Relaxed point defects in WPt2 (Immm)

Each is one defect in a periodic cell, named by the atoms that it adds and removes. Nearby atoms may have rearranged, and its site needn't be the most stable one. Unless it was free, the lattice is the bulk crystal's, which may come from another functional.

One Pt vacancy (Pt31W16), relaxed in PBEsol:
47
Lattice="-5.5216 7.8725 0 -5.5216 -7.8725 0 5.5216 0 8.263" pbc="T T T"
W -5.522 -3.942 0.003
W -2.761 -3.936 0.006
W -8.289 0 0.013
W -5.522 0 0.005
W -2.754 0 0.013
W -5.522 3.942 0.003
W -2.761 3.936 0.006
Pt -4.168 -5.964 1.384
Pt -6.909 -1.966 1.358
Pt -4.134 -1.966 1.358
Pt -1.354 -1.909 1.384
Pt -1.354 1.909 1.384
Pt -6.909 1.966 1.358
Pt -4.134 1.966 1.358
Pt -4.168 5.964 1.384
Pt -5.522 -3.951 2.772
Pt -2.761 -3.936 2.769
Pt -8.356 0 2.784
Pt -5.522 0 2.778
Pt -2.688 0 2.784
Pt -2.761 3.936 2.769
Pt -5.522 3.951 2.772
W -6.883 -1.967 4.126
W -4.161 -1.967 4.126
W -1.368 -1.956 4.118
W 1.368 -1.956 4.118
W -6.883 1.967 4.126
W -4.161 1.967 4.126
W -1.368 1.956 4.118
W 1.368 1.956 4.118
Pt 0 0 5.356
Pt -2.761 -3.936 5.464
Pt 0 -3.933 5.479
Pt -5.522 0 5.503
Pt -2.756 0 5.472
Pt 2.756 0 5.472
Pt -2.761 3.936 5.464
Pt 0 3.933 5.479
Pt -1.385 -5.894 6.924
Pt -4.137 -1.979 6.924
Pt -1.376 -1.962 6.913
Pt 1.376 -1.962 6.913
Pt -4.137 1.979 6.924
Pt -1.376 1.962 6.913
Pt 1.376 1.962 6.913
Pt -1.385 5.894 6.924
W -5.522 0 8.234
